Relaxed surfaces of BeSiO3 (Aem2)

Miller indices refer to the conventional cell with roughly a = 5.2 Å, b = 8.7 Å, c = 4.6 Å. A slab's termination, or an adsorbate's site, needn't be the most stable one. Unless it was free, the lattice is the bulk crystal's, which may come from another functional.

A (100) slab (6 Be, 18 O and 6 Si atoms), relaxed in r2SCAN:
30
Lattice="4.6188 0 0 2.3094 4.3446 0 0 0 29.3947" pbc="T T F"
O 3.152 1.244 7.597
Be 1.784 0.786 7.975
O 3.623 3.77 8.163
Si 3.803 2.279 8.599
O 5.432 1.906 8.928
O 3.128 2.049 10.1
Si 1.544 2.042 10.433
O 5.802 3.399 11.226
O 1.207 0.732 11.313
Be 2.349 4.217 12.079
Be 4.656 4.201 12.093
O 3.505 0.674 12.922
O 3.495 3.348 12.885
Si 3.782 2.025 13.771
O 5.349 2.037 14.184
O 3.039 2.037 15.211
Si 1.473 2.025 15.623
O 1.195 0.674 16.472
O 5.805 3.348 16.51
Be 2.347 4.201 17.302
Be 4.659 4.217 17.315
O 3.516 0.732 18.081
O 3.492 3.399 18.169
Si 3.854 2.042 18.962
O 5.437 2.049 19.295
O 3.122 1.906 20.466
Si 1.493 2.279 20.796
O 5.932 3.77 21.232
Be 4.094 0.786 21.419
O 0.843 1.244 21.797

A (100) slab (6 Be, 18 O and 6 Si atoms), relaxed in r2SCAN:
30
Lattice="4.6188 0 0 2.3094 4.3446 0 0 0 28.369" pbc="T T F"
O 3.082 2.172 6.738
Si 1.757 2.172 7.481
O 1.151 0.849 8.155
O 5.77 3.496 8.155
Be 4.594 0.054 8.943
Be 4.594 4.291 8.943
O 3.422 0.84 9.771
O 3.422 3.505 9.771
Si 3.704 2.172 10.645
O 5.27 2.172 11.059
O 2.96 2.172 12.085
Si 1.395 2.172 12.499
O 1.111 0.839 13.37
O 5.73 3.506 13.37
Be 2.266 0 14.184
Be 4.576 0 14.184
O 3.421 0.839 14.999
O 3.421 3.506 14.999
Si 3.704 2.172 15.87
O 5.27 2.172 16.284
O 2.96 2.172 17.31
Si 1.394 2.172 17.724
O 1.113 0.84 18.598
O 5.731 3.505 18.598
Be 2.285 0.054 19.426
Be 2.285 4.291 19.426
O 3.461 0.849 20.214
O 3.461 3.496 20.214
Si 4.067 2.172 20.888
O 5.391 2.172 21.631

A (010) slab (6 Be, 18 O and 6 Si atoms), relaxed in r2SCAN:
30
Lattice="4.6188 0 0 0 5.2249 0 0 0 26.7538" pbc="T T F"
O 0.777 4.206 7.707
O 3.401 0.706 7.895
Be 3.951 4.542 7.864
O 3.09 3.251 8.739
Si 3.831 1.714 9.036
Si 1.452 3.575 8.99
O 0.783 2.111 9.21
O 1.298 4.5 10.326
O 3.531 1.013 10.475
Be 0.104 0.119 11.221
Be 2.409 0.096 11.208
O 3.578 4.481 12.03
O 1.255 0.875 12.06
Si 1.544 1.764 13.377
O 3.106 2.181 13.377
O 0.8 3.2 13.377
Si 3.854 3.618 13.377
O 1.255 0.875 14.694
O 3.578 4.481 14.724
Be 0.104 0.119 15.533
Be 2.409 0.096 15.546
O 3.531 1.013 16.279
O 1.298 4.5 16.428
O 0.783 2.111 17.544
Si 3.831 1.714 17.718
Si 1.452 3.575 17.763
O 3.09 3.251 18.015
O 3.401 0.706 18.859
Be 3.951 4.542 18.89
O 0.777 4.206 19.047

A (001) slab (10 Be, 30 O and 10 Si atoms), relaxed in r2SCAN with the first 18 atoms held:
50
Lattice="5.2249 0 0 0 8.6892 0 0 0 24.3956" pbc="T T F"
O 4.41 0.839 10.324
O 4.41 3.506 10.324
O 0.815 5.183 10.324
O 0.815 7.851 10.324
Si 3.539 2.172 10.607
Si 1.686 6.517 10.607
Be 0 0 11.479
Be 0 4.345 11.479
O 3.125 2.172 12.173
O 2.1 6.517 12.173
O 0.815 0.839 12.633
O 0.815 3.506 12.633
O 4.41 5.183 12.633
O 4.41 7.851 12.633
Si 1.686 2.172 12.917
Si 3.539 6.517 12.917
Be 0 0 13.788
Be 0 4.345 13.788
O 2.983 2.549 7.326
O 2.242 6.893 7.326
Be 4.15 3.476 7.544
Be 1.075 7.821 7.544
O 1.091 0.639 8.04
O 4.133 4.984 8.04
O 0.437 3.194 8.05
O 4.788 7.539 8.05
Si 1.704 2.153 8.207
Si 3.521 6.497 8.207
Be 5.209 4.333 9.196
Be 0.016 8.678 9.196
O 2.152 2.223 9.779
O 3.073 6.568 9.779
O 2.124 2.173 14.498
O 3.101 6.517 14.498
O 4.434 0.844 14.868
O 4.435 3.501 14.868
O 0.791 5.189 14.868
O 0.79 7.845 14.868
Si 3.623 2.173 15.192
Si 1.602 6.517 15.192
Be 5.224 0.001 16.138
Be 0.001 4.345 16.138
O 3.247 2.173 16.779
O 1.978 6.517 16.779
Si 1.653 2.173 16.928
Si 3.571 6.517 16.928
O 0.972 0.803 17.022
O 0.972 3.543 17.023
O 4.253 5.147 17.022
O 4.253 7.888 17.023

A (102) slab (20 Be, 60 O and 20 Si atoms), relaxed in r2SCAN with the first 40 atoms held:
100
Lattice="8.6892 0 0 0 11.425 0 0 0 24.2814" pbc="T T F"
O 5.183 0.655 10.357
O 7.851 0.655 10.357
O 0.839 6.368 10.357
O 3.506 6.368 10.357
O 6.517 5.006 10.456
O 2.172 10.719 10.456
O 2.172 4.068 10.871
O 6.517 9.781 10.871
Si 2.172 5.686 10.969
Si 6.517 11.398 10.969
Be 0 1.867 11.085
Be 4.345 1.867 11.085
Be 0 7.58 11.085
Be 4.345 7.58 11.085
Si 6.517 3.99 11.718
Si 2.172 9.703 11.718
O 5.183 3.079 11.811
O 7.851 3.079 11.811
O 0.839 8.791 11.811
O 3.506 8.791 11.811
O 0.839 1.589 12.47
O 3.506 1.589 12.47
O 5.183 7.301 12.47
O 7.851 7.301 12.47
O 6.517 0.228 12.568
O 2.172 5.94 12.568
O 6.517 5.002 12.983
O 2.172 10.714 12.983
Si 2.172 0.907 13.081
Si 6.517 6.619 13.081
Be 0 2.801 13.197
Be 4.345 2.801 13.197
Be 0 8.513 13.197
Be 4.345 8.513 13.197
Si 2.172 4.924 13.831
Si 6.517 10.636 13.831
O 0.839 4.013 13.923
O 3.506 4.013 13.923
O 5.183 9.725 13.923
O 7.851 9.725 13.923
O 4.808 1.566 7.479
O 3.881 7.278 7.479
O 7.427 0.862 7.841
O 1.262 6.574 7.841
Be 0.961 5.008 7.935
Be 7.728 10.721 7.935
O 5.644 5.572 8.064
O 3.045 11.284 8.064
Si 6.155 1.744 8.189
O 1.962 3.961 8.206
Si 2.534 7.456 8.189
O 6.727 9.674 8.206
O 8.189 5.204 8.429
O 0.501 10.916 8.429
Be 3.747 1.104 8.494
Be 4.942 6.816 8.494
O 6.641 3.13 8.733
O 2.048 8.842 8.733
Si 6.695 4.752 8.876
Si 1.995 10.465 8.876
Be 8.668 0.918 9.031
Be 0.021 6.631 9.031
Si 2.101 3.103 9.552
Si 6.588 8.816 9.552
O 0.793 2.125 9.67
O 3.414 2.159 9.657
O 7.896 7.838 9.67
O 5.275 7.872 9.657
O 5.294 2.6 14.446
O 3.395 8.312 14.446
O 7.929 2.445 14.615
O 0.76 8.158 14.615
O 2.303 1.088 14.711
O 6.386 6.8 14.711
Be 4.718 3.977 14.883
Be 3.972 9.69 14.883
O 6.422 0.253 15.074
O 2.268 5.965 15.074
Si 6.56 1.861 15.269
Si 2.129 7.574 15.269
Be 0.095 3.72 15.399
Be 8.594 9.432 15.399
O 7.958 4.924 15.867
O 0.731 10.637 15.867
Si 2.054 0.004 15.951
Si 6.635 5.717 15.951
O 5.322 4.708 16.065
O 3.367 10.42 16.065
O 1.205 3.344 16.472
O 7.485 9.057 16.472
O 6.324 2.323 16.78
O 2.366 8.035 16.78
Si 2.393 2.544 17.004
Be 5.253 3.34 17.017
Si 6.296 8.256 17.004
Be 3.436 9.052 17.017
O 2.206 0.982 17.267
O 6.483 6.694 17.267
O 3.785 3.123 17.378
O 4.904 8.836 17.378
